Relaxed structures from a DFT study of rutile TiO2; (101) film strained 25% of the way to the lattice of WO2

They can include metastable forms, forms that only their symmetry keeps from distorting, and reference structures, such as a clean host or a free molecule. Many lattices were held, and may come from another functional. Learned potentials proposed many of the starting structures, and made any amorphous part.

A crystal, started in the rutile structure (16 O and 8 Ti atoms), relaxed in r2SCAN+rVV10 while clamped as a (101) film:
24
Lattice="4.5928 4.6598 0.0357 4.5928 -4.6597 0.0357 -4.459 -0.0001 -5.9189" pbc="T T T"
O 1.52 -3.224 -5.869
O -1.256 -1.435 -5.879
Ti -4.393 -0.016 -5.91
Ti 0.064 0.017 -5.874
O 1.518 1.435 -5.868
O -1.254 3.227 -5.875
Ti 2.334 -2.293 -4.386
O 1.006 -0.892 -4.39
O -0.813 0.896 -4.416
O 3.784 0.896 -4.38
Ti 2.457 2.295 -4.385
O 1.009 3.764 -4.387
O 1.45 -3.223 -2.93
O 3.27 -1.436 -2.901
Ti 4.633 -0.065 -2.896
Ti 0.09 0.067 -2.93
O 1.454 1.437 -2.927
O 3.272 3.227 -2.901
O 3.716 -3.763 -1.438
Ti 2.299 -2.392 -1.442
O 0.942 -0.894 -1.449
O 5.534 -0.894 -1.411
O 3.713 0.896 -1.441
Ti 2.356 2.393 -1.443
